Relaxed structures from a DFT study of Mg on Ga's site at the As core of the perfect 60° dislocation in GaAs (F-43m)

They can include metastable forms and reference structures, such as a clean host or a free molecule. Learned potentials proposed many of the starting structures, and made any amorphous part.

The defect in the dipole's cell (As288Ga287Mg, net moment 0.4 μB), relaxed in r2SCAN:
576
Lattice="18.9511 -19.7375 -0.8986 22.6495 19.7375 0.508 0 0 16.0337" pbc="T T T"
As 24.822 -0.429 -0.227
As 23.013 -3.704 0.012
Ga 18.33 -2.876 -0.006
Ga 25.32 -2.866 0.015
Ga 23.182 -6.168 0.141
As 16.092 -3.751 0.08
As 20.66 -16.864 0.207
Ga 23.052 -16.037 0.189
As 23.201 -13.563 0.234
As 25.609 -10.257 0.237
Ga 20.934 -9.454 0.222
As 20.876 -6.991 0.162
As 27.959 -6.91 0.208
Ga 16.269 -6.192 0.22
As 30.336 -3.429 0.19
Ga 16.132 -16.038 0.266
As 16.284 -13.584 0.326
Ga 18.59 -12.744 0.263
Ga 25.558 -12.746 0.26
As 18.63 -10.286 0.266
Ga 27.956 -9.429 0.274
Ga 30.301 -5.985 0.273
Ga 14.075 -9.481 0.383
As 14.014 -7.059 0.384
Ga 11.657 -3.04 0.43
As 11.791 -10.293 0.509
Ga 32.875 -2.736 0.495
As 11.174 -0.671 0.454
Ga 9.481 -6.374 0.621
As 7.166 -7.053 0.724
As 9.474 -3.997 0.744
As 40.416 -0.438 0.667
As 33.502 -0.317 0.738
Ga 35.913 0.444 0.693
As 36.468 2.865 0.837
Ga 5.177 -2.855 0.867
Ga 1.186 0.44 1.049
Ga 32.144 3.969 1.007
Ga 34.452 7.04 0.959
As 5.708 -0.44 1.055
Ga 8.149 0.305 1.07
As 8.827 2.74 1.142
As 29.907 3.112 1.144
As 32.137 6.357 1.06
Ga 27.566 7.075 1.241
Ga 29.819 10.279 1.163
Ga 11.348 3.449 1.264
As 11.318 6.007 1.251
Ga 13.65 6.925 1.326
As 13.658 9.449 1.276
As 27.526 9.494 1.258
Ga 16.002 10.273 1.349
Ga 25.336 13.59 1.337
Ga 25.447 3.744 1.415
As 18.407 6.154 1.409
As 25.316 6.189 1.354
Ga 20.712 6.983 1.405
As 20.671 9.444 1.377
Ga 22.976 10.282 1.351
As 23.031 12.738 1.38
As 16.063 12.762 1.355
Ga 18.423 13.557 1.397
As 25.508 16.039 1.418
As 14.454 -0.54 1.543
As 16.252 2.836 1.463
As 23.211 2.862 1.506
Ga 18.553 3.688 1.494
As 18.618 16.021 1.46
Ga 20.992 16.862 1.467
Ga 16.68 0.388 1.675
Ga 23.619 0.423 1.734
As 21.362 -0.437 1.75
As 28.273 -0.354 1.776
As 19.516 -3.714 2.021
Ga 21.792 -2.877 1.985
As 26.602 -3.651 2.064
Ga 14.936 -2.921 2.072
Ga 28.948 -2.767 2.122
Ga 30.271 0.904 2.064
Ga 19.55 -16.025 2.218
Ga 22.05 -12.739 2.238
As 22.098 -10.27 2.229
Ga 24.425 -9.444 2.229
As 17.423 -7.013 2.225
As 24.388 -6.968 2.164
Ga 19.701 -6.17 2.157
Ga 26.716 -6.131 2.188
As 17.209 -16.885 2.258
As 19.718 -13.565 2.262
Ga 15.19 -12.732 2.344
As 29.12 -10.313 2.295
Ga 17.49 -9.461 2.274
As 31.476 -6.883 2.308
As 15.205 -10.297 2.373
Ga 12.881 -6.277 2.414
As 12.761 -3.869 2.41
Ga 10.647 -9.529 2.537
Ga 33.853 -6.121 2.454
As 34.012 -3.636 2.506
As 10.622 -7.133 2.596
Ga 36.448 -2.863 2.57
As 36.965 -0.432 2.688
Ga 39.346 0.42 2.678
Ga 6.081 -6.204 2.751
Ga 8.472 -3.095 2.786
Ga 32.571 0.73 2.786
As 6.165 -3.774 2.852
Ga 35.471 3.785 2.86
As 35.548 6.206 2.941
As 2.27 -0.416 3.042
As 33.177 3.084 2.98
As 9.057 -0.729 3.11
Ga 4.655 0.434 3.06
As 5.215 2.863 3.105
Ga 7.664 3.623 3.135
Ga 31.002 7.114 3.088
As 30.97 9.513 3.145
Ga 28.765 3.905 3.166
As 7.763 6.118 3.164
As 28.722 6.311 3.228
Ga 10.142 6.893 3.234
As 12.667 2.705 3.308
As 24.116 9.457 3.348
Ga 12.488 10.322 3.259
Ga 26.398 10.307 3.278
As 26.431 12.743 3.326
Ga 13.153 0.236 3.427
As 26.6 2.916 3.425
Ga 14.986 3.635 3.424
As 14.878 6.123 3.355
As 21.885 6.161 3.414
Ga 17.205 6.966 3.399
Ga 24.164 7.009 3.363
As 17.18 9.445 3.362
Ga 19.509 10.264 3.38
As 19.573 12.73 3.398
Ga 21.902 13.564 3.393
Ga 24.435 16.889 3.436
As 19.767 2.86 3.523
Ga 22.041 3.705 3.495
As 22.098 16.022 3.459
As 17.905 -0.443 3.724
Ga 20.164 0.414 3.716
Ga 27.043 0.5 3.727
As 24.822 -0.429 3.782
As 23.012 -3.702 4.02
Ga 18.338 -2.878 4.006
Ga 25.319 -2.865 4.023
Ga 23.18 -6.165 4.15
As 16.101 -3.754 4.094
As 20.654 -16.863 4.218
Ga 23.037 -16.03 4.215
As 23.197 -13.56 4.245
As 25.609 -10.271 4.241
Ga 20.933 -9.455 4.231
As 20.876 -6.991 4.171
As 27.958 -6.916 4.215
Ga 16.274 -6.194 4.23
As 30.335 -3.432 4.198
Ga 16.133 -16.037 4.275
As 16.283 -13.583 4.335
Ga 25.561 -12.766 4.264
Ga 18.588 -12.743 4.274
As 18.628 -10.285 4.275
Ga 27.955 -9.437 4.28
Ga 30.299 -5.989 4.281
Ga 14.078 -9.487 4.395
As 14.02 -7.067 4.402
Ga 11.649 -3.027 4.426
As 11.149 -0.652 4.405
As 11.795 -10.3 4.516
Ga 32.873 -2.738 4.503
Ga 9.481 -6.378 4.624
As 7.166 -7.053 4.731
As 9.474 -3.998 4.749
As 40.424 -0.437 4.67
As 33.498 -0.318 4.747
Ga 35.909 0.445 4.702
As 36.468 2.866 4.846
Ga 5.175 -2.857 4.881
Ga 32.144 3.967 5.015
Ga 34.453 7.035 4.967
As 5.702 -0.439 5.074
Ga 8.127 0.332 5.073
Ga 1.199 0.439 5.052
As 32.137 6.355 5.069
As 8.824 2.745 5.151
As 29.907 3.11 5.152
Ga 27.566 7.075 5.249
Ga 29.82 10.278 5.171
Ga 11.358 3.447 5.277
As 11.316 6.003 5.26
Ga 13.65 6.923 5.336
As 13.657 9.447 5.284
As 27.526 9.495 5.266
Ga 25.335 13.59 5.347
Ga 25.448 3.744 5.423
As 18.406 6.154 5.417
As 25.317 6.189 5.363
Ga 20.711 6.983 5.413
As 20.671 9.445 5.385
Ga 16.001 10.272 5.357
Ga 22.975 10.282 5.359
As 23.03 12.738 5.388
As 16.063 12.761 5.362
Ga 18.424 13.557 5.404
As 25.505 16.041 5.427
As 16.253 2.836 5.473
As 23.213 2.862 5.515
Ga 18.554 3.688 5.502
As 18.62 16.021 5.466
Ga 20.995 16.863 5.472
As 14.454 -0.542 5.553
Ga 16.681 0.389 5.679
Ga 23.621 0.424 5.744
As 21.365 -0.436 5.763
As 28.273 -0.355 5.784
As 19.518 -3.715 6.034
Ga 21.794 -2.877 5.996
As 26.602 -3.651 6.072
Ga 14.933 -2.925 6.079
Ga 28.948 -2.767 6.13
Ga 30.27 0.903 6.076
Ga 19.55 -16.026 6.233
As 22.098 -10.27 6.238
Ga 24.425 -9.445 6.231
As 17.424 -7.013 6.237
As 24.388 -6.969 6.168
Ga 19.702 -6.171 6.167
Ga 26.716 -6.131 6.194
As 17.209 -16.885 6.267
As 19.718 -13.566 6.272
Ga 22.05 -12.739 6.252
As 29.12 -10.314 6.303
Ga 17.49 -9.46 6.285
As 31.476 -6.883 6.316
Ga 15.19 -12.733 6.355
As 15.206 -10.298 6.386
Ga 12.877 -6.267 6.419
As 12.751 -3.855 6.413
Ga 10.648 -9.535 6.541
Ga 33.853 -6.121 6.462
As 34.012 -3.636 6.513
As 10.624 -7.141 6.596
Ga 36.449 -2.863 6.576
As 36.966 -0.433 6.693
Ga 39.348 0.42 6.682
Ga 6.079 -6.209 6.76
Ga 8.464 -3.101 6.79
Ga 32.571 0.731 6.796
As 6.159 -3.779 6.863
Ga 35.47 3.787 6.87
As 33.177 3.085 6.989
As 35.547 6.208 6.953
As 9.05 -0.735 7.078
As 2.265 -0.416 7.051
Ga 4.648 0.43 7.085
As 5.214 2.859 7.117
Ga 31.002 7.112 7.096
Ga 7.665 3.616 7.159
Ga 28.765 3.904 7.174
As 7.764 6.113 7.174
As 28.722 6.31 7.236
Ga 10.142 6.891 7.245
As 30.97 9.512 7.152
As 12.669 2.706 7.321
Ga 12.488 10.321 7.267
Ga 26.397 10.306 7.286
As 26.429 12.741 7.335
Ga 13.152 0.234 7.433
As 26.6 2.915 7.434
Ga 14.986 3.637 7.433
As 14.879 6.125 7.364
As 21.884 6.161 7.422
Ga 17.205 6.967 7.407
Ga 24.163 7.008 7.37
As 17.18 9.445 7.37
As 24.115 9.456 7.356
Ga 19.509 10.264 7.389
As 19.572 12.73 7.406
Ga 21.901 13.564 7.401
Ga 24.433 16.888 7.447
As 19.767 2.86 7.532
Ga 22.041 3.705 7.503
As 22.096 16.022 7.467
As 17.898 -0.442 7.733
Ga 20.158 0.414 7.725
Ga 27.044 0.499 7.736
As 24.823 -0.43 7.791
As 23.014 -3.704 8.03
Ga 18.333 -2.876 8.015
Ga 25.32 -2.866 8.032
As 16.095 -3.75 8.105
As 20.66 -16.865 8.229
Ga 23.052 -16.038 8.239
As 25.609 -10.259 8.244
Ga 20.934 -9.454 8.24
As 20.877 -6.991 8.18
As 27.959 -6.911 8.222
Ga 16.269 -6.191 8.24
Ga 23.182 -6.168 8.158
As 30.336 -3.429 8.205
Ga 16.132 -16.039 8.285
As 16.284 -13.584 8.345
As 23.201 -13.563 8.256
Ga 18.59 -12.744 8.284
Ga 25.559 -12.749 8.265
As 18.63 -10.286 8.285
Ga 27.957 -9.43 8.286
Ga 30.301 -5.985 8.288
Ga 14.074 -9.48 8.403
As 14.014 -7.058 8.409
Ga 11.638 -3.018 8.436
As 11.136 -0.642 8.389
As 11.79 -10.292 8.53
Ga 32.876 -2.737 8.511
Ga 9.482 -6.393 8.622
As 7.163 -7.059 8.738
As 9.475 -4.019 8.739
As 40.416 -0.438 8.676
Ga 35.914 0.444 8.71
As 33.502 -0.317 8.755
Ga 5.171 -2.86 8.896
As 36.468 2.865 8.855
Ga 32.144 3.97 9.024
Ga 34.451 7.041 8.978
As 5.7 -0.446 9.086
Ga 8.143 0.297 9.072
Ga 1.187 0.439 9.059
As 32.137 6.357 9.078
As 8.829 2.729 9.165
As 29.907 3.111 9.162
Ga 29.817 10.275 9.178
Ga 11.353 3.447 9.288
As 11.318 6.005 9.27
Ga 13.651 6.926 9.346
Ga 27.565 7.073 9.257
As 13.658 9.449 9.292
As 27.524 9.491 9.273
Ga 25.447 3.743 9.432
As 18.407 6.155 9.425
As 25.315 6.187 9.371
Ga 20.712 6.983 9.421
As 20.67 9.444 9.393
Ga 16.002 10.273 9.366
Ga 22.974 10.281 9.367
As 23.028 12.736 9.396
As 16.064 12.762 9.371
Ga 18.423 13.557 9.413
Ga 25.332 13.587 9.356
As 25.502 16.037 9.435
As 16.253 2.84 9.481
As 23.211 2.861 9.524
Ga 18.554 3.689 9.51
As 18.618 16.021 9.474
Ga 20.992 16.862 9.48
As 14.439 -0.532 9.569
Ga 16.669 0.392 9.687
As 21.361 -0.437 9.77
As 28.274 -0.354 9.793
Ga 23.619 0.423 9.752
As 19.516 -3.714 10.041
Ga 21.793 -2.878 10.003
As 26.603 -3.651 10.081
Ga 14.921 -2.917 10.088
Ga 28.949 -2.767 10.139
Ga 30.271 0.904 10.082
Ga 19.551 -16.029 10.24
As 22.1 -10.269 10.246
Ga 24.428 -9.447 10.242
As 17.422 -7.013 10.244
As 24.39 -6.97 10.178
Ga 19.701 -6.17 10.175
Ga 26.717 -6.131 10.203
As 17.21 -16.887 10.276
As 19.72 -13.568 10.28
Ga 22.052 -12.738 10.26
As 29.123 -10.3 10.309
Ga 17.489 -9.46 10.293
As 31.478 -6.876 10.323
Ga 15.189 -12.731 10.362
As 15.205 -10.297 10.392
Ga 12.869 -6.258 10.428
As 12.74 -3.846 10.424
Ga 33.856 -6.117 10.47
As 34.014 -3.633 10.522
Ga 10.644 -9.519 10.556
As 10.613 -7.122 10.615
Ga 36.451 -2.862 10.586
As 36.968 -0.432 10.703
Ga 39.351 0.419 10.693
Ga 6.071 -6.214 10.765
Ga 8.459 -3.13 10.773
Ga 32.572 0.731 10.803
As 6.15 -3.794 10.874
Ga 35.47 3.787 10.878
As 33.177 3.085 10.997
As 35.547 6.209 10.961
As 8.961 -0.793 11.067
As 2.252 -0.419 11.051
Ga 4.639 0.407 11.108
As 5.243 2.845 11.134
Ga 31.002 7.116 11.105
Ga 7.708 3.656 11.178
Ga 28.765 3.905 11.184
As 7.766 6.145 11.169
As 28.722 6.312 11.245
As 30.968 9.516 11.163
As 12.665 2.721 11.336
Ga 10.148 6.91 11.251
Ga 12.492 10.331 11.274
Ga 26.394 10.301 11.294
As 26.423 12.733 11.343
Ga 13.105 0.236 11.441
As 26.6 2.916 11.442
Ga 14.981 3.641 11.439
As 14.882 6.131 11.373
As 21.882 6.159 11.43
Ga 17.207 6.969 11.414
Ga 24.161 7.005 11.379
As 17.182 9.447 11.379
As 24.112 9.452 11.364
Ga 19.509 10.264 11.397
As 19.572 12.73 11.414
Ga 21.9 13.563 11.41
As 19.764 2.859 11.54
Ga 22.038 3.703 11.512
As 22.093 16.02 11.475
Ga 24.428 16.888 11.454
As 17.893 -0.442 11.74
Ga 20.154 0.413 11.733
Ga 27.044 0.5 11.745
As 24.822 -0.429 11.799
As 23.013 -3.704 12.038
Ga 18.33 -2.876 12.021
Ga 25.32 -2.866 12.04
As 16.091 -3.75 12.109
As 20.662 -16.866 12.234
Ga 23.053 -16.037 12.23
Ga 20.934 -9.453 12.247
As 20.876 -6.991 12.188
As 27.96 -6.911 12.232
Ga 16.267 -6.19 12.247
Ga 23.182 -6.167 12.166
As 30.336 -3.429 12.215
Ga 16.132 -16.039 12.292
As 23.203 -13.563 12.262
Ga 25.565 -12.757 12.278
Ga 18.59 -12.744 12.29
As 18.63 -10.286 12.292
As 25.611 -10.264 12.257
Ga 27.957 -9.43 12.296
Ga 30.301 -5.985 12.297
As 16.284 -13.584 12.352
Ga 14.074 -9.48 12.41
As 14.012 -7.058 12.413
Ga 11.615 -2.995 12.437
As 11.062 -0.635 12.355
As 11.79 -10.292 12.536
Ga 32.876 -2.736 12.52
Ga 9.474 -6.358 12.647
As 7.163 -7.051 12.749
As 40.423 -0.438 12.688
Ga 35.913 0.444 12.719
As 9.45 -3.98 12.775
As 33.502 -0.317 12.764
Ga 5.133 -2.874 12.901
As 36.468 2.866 12.863
Ga 32.144 3.97 13.033
Ga 34.451 7.041 12.985
As 5.664 -0.51 13.085
Ga 1.198 0.436 13.07
Mg 8.127 0.432 13.109
As 32.136 6.357 13.086
As 8.923 2.877 13.176
As 29.907 3.111 13.17
Ga 29.818 10.282 13.189
Ga 11.366 3.534 13.29
As 11.347 6.063 13.278
Ga 27.565 7.076 13.267
As 13.67 9.472 13.301
As 27.525 9.494 13.283
Ga 25.447 3.744 13.44
As 18.404 6.153 13.434
As 25.316 6.188 13.38
Ga 13.668 6.959 13.353
Ga 20.709 6.98 13.43
As 20.667 9.441 13.402
Ga 16.01 10.285 13.374
Ga 22.971 10.275 13.377
As 23.021 12.729 13.406
As 16.069 12.77 13.38
Ga 18.427 13.561 13.422
Ga 25.323 13.574 13.365
As 25.481 16.017 13.445
As 16.247 2.838 13.489
As 23.211 2.862 13.532
Ga 18.549 3.686 13.519
As 18.621 16.023 13.484
Ga 20.995 16.864 13.491
As 14.428 -0.537 13.562
Ga 16.658 0.389 13.692
As 21.361 -0.437 13.777
As 28.274 -0.354 13.801
Ga 23.619 0.423 13.76
As 19.515 -3.714 14.048
Ga 21.792 -2.878 14.011
As 26.603 -3.651 14.089
Ga 14.919 -2.918 14.092
Ga 28.949 -2.767 14.147
Ga 30.271 0.904 14.091
Ga 19.551 -16.029 14.244
As 24.39 -6.97 14.187
Ga 19.7 -6.17 14.183
Ga 26.717 -6.131 14.212
As 17.21 -16.886 14.283
As 19.72 -13.567 14.287
Ga 22.053 -12.738 14.264
As 22.1 -10.269 14.254
As 29.123 -10.299 14.322
Ga 17.489 -9.46 14.3
Ga 24.428 -9.447 14.251
As 17.422 -7.013 14.25
As 31.478 -6.876 14.334
Ga 15.189 -12.731 14.369
As 15.205 -10.297 14.398
Ga 12.869 -6.258 14.432
As 12.735 -3.846 14.415
Ga 33.856 -6.117 14.48
As 34.014 -3.633 14.531
Ga 10.644 -9.522 14.562
As 10.615 -7.126 14.62
Ga 36.451 -2.862 14.594
As 36.968 -0.432 14.712
Ga 39.351 0.419 14.701
Ga 6.086 -6.194 14.778
Ga 8.477 -3.035 14.832
Ga 32.572 0.731 14.812
As 6.176 -3.767 14.876
Ga 35.47 3.787 14.886
As 33.177 3.085 15.006
As 35.547 6.209 14.968
As 2.249 -0.419 15.079
Ga 4.636 0.408 15.065
As 5.243 2.846 15.121
Ga 31.001 7.115 15.114
As 9.148 -0.696 15.158
Ga 7.706 3.664 15.15
Ga 28.765 3.905 15.192
As 7.765 6.149 15.203
As 30.969 9.515 15.17
As 12.66 2.717 15.327
As 28.721 6.311 15.253
Ga 10.148 6.911 15.262
Ga 12.492 10.331 15.285
Ga 26.399 10.31 15.303
Ga 13.131 0.239 15.45
As 14.881 6.128 15.38
As 21.884 6.161 15.439
Ga 17.205 6.967 15.425
Ga 24.163 7.008 15.388
As 17.181 9.446 15.388
As 24.116 9.457 15.373
Ga 19.509 10.264 15.407
As 19.571 12.729 15.424
As 26.435 12.744 15.352
Ga 21.9 13.563 15.42
As 19.764 2.859 15.548
As 26.6 2.916 15.45
Ga 14.978 3.636 15.451
Ga 22.039 3.704 15.52
As 22.092 16.02 15.487
Ga 24.427 16.887 15.465
As 17.892 -0.442 15.744
Ga 20.154 0.412 15.739
Ga 27.044 0.5 15.753
